Relaxed point defects in Sc4TiN4 (I4/m)

Each is one defect in a periodic cell, named by the atoms that it adds and removes. Nearby atoms may have rearranged, and its site needn't be the most stable one. Unless it was free, the lattice is the bulk crystal's, which may come from another functional.

One interstitial He atom (HeN32Sc32Ti8, net moment 0.8 μB), relaxed in r2SCAN with the lattice free:
73
Lattice="-7.0238 7.0242 -0.0001 7.0256 7.026 -0.0007 -7.0244 -0.0003 -9.0161" pbc="T T T"
N -7.722 2.077 -8.991
Sc -5.695 2.751 -9.008
Sc -8.365 4.284 -9.006
N -6.359 5.001 -9.014
Sc -11.305 5.691 -9.006
Sc -4.284 5.692 -9.006
N -2.081 6.347 -8.989
N -9.059 6.36 -9.014
Ti -7.03 7.032 -9.009
N -11.989 7.709 -8.997
Sc -9.779 8.364 -9.01
Sc -2.771 8.378 -8.997
Sc -5.696 9.778 -9.01
Sc -8.366 11.306 -9.008
N -6.346 11.988 -9
Ti -0.008 7.031 -8.857
Sc -4.844 0.774 -6.758
N -5.544 2.853 -6.757
Ti -3.517 3.518 -6.756
N -8.501 4.195 -6.755
N -1.49 4.178 -6.756
Sc -6.266 4.853 -6.759
N -4.195 5.551 -6.755
Sc -9.204 6.264 -6.76
Sc -2.184 6.261 -6.764
Sc -4.856 7.793 -6.759
N -9.86 8.502 -6.753
N -2.852 8.512 -6.754
Sc -7.794 9.201 -6.762
Sc -0.767 9.211 -6.764
N -5.554 9.862 -6.755
Ti -3.515 10.542 -6.754
Sc -6.262 11.868 -6.76
N -4.181 12.569 -6.757
Sc -2.746 1.335 -4.5
Sc -5.694 2.749 -4.505
Sc -1.339 4.289 -4.509
N -6.356 4.994 -4.513
N 0.668 4.992 -4.508
Sc -4.284 5.695 -4.503
N -9.059 6.352 -4.509
N -2.037 6.36 -4.508
Ti -7.017 7.023 -4.494
Ti -0.004 7.031 -4.514
N -4.997 7.698 -4.515
N 2.033 7.701 -4.507
Sc -2.749 8.364 -4.505
N -7.698 9.058 -4.512
N -0.674 9.064 -4.507
Sc -5.696 9.77 -4.503
Sc -1.336 11.306 -4.506
Sc -4.287 12.716 -4.51
Sc -0.778 2.237 -2.257
Ti -3.524 3.522 -2.254
N -1.477 4.204 -2.258
Sc 0.76 4.856 -2.255
N 2.824 5.549 -2.256
Sc -2.179 6.267 -2.253
Sc 2.172 7.797 -2.255
N -2.842 8.502 -2.256
Sc -0.77 9.206 -2.254
N 1.478 9.87 -2.256
Ti -3.522 10.529 -2.253
Sc -2.228 13.259 -2.26
N -2.837 1.475 -2.243
Sc -6.259 4.843 -2.241
N -4.183 5.545 -2.244
Sc -4.841 7.789 -2.24
N -5.56 9.866 -2.245
N -1.484 11.213 -2.246
He -7.688 7.349 -1.547
N 2.022 7.699 0
N -0.676 9.061 0
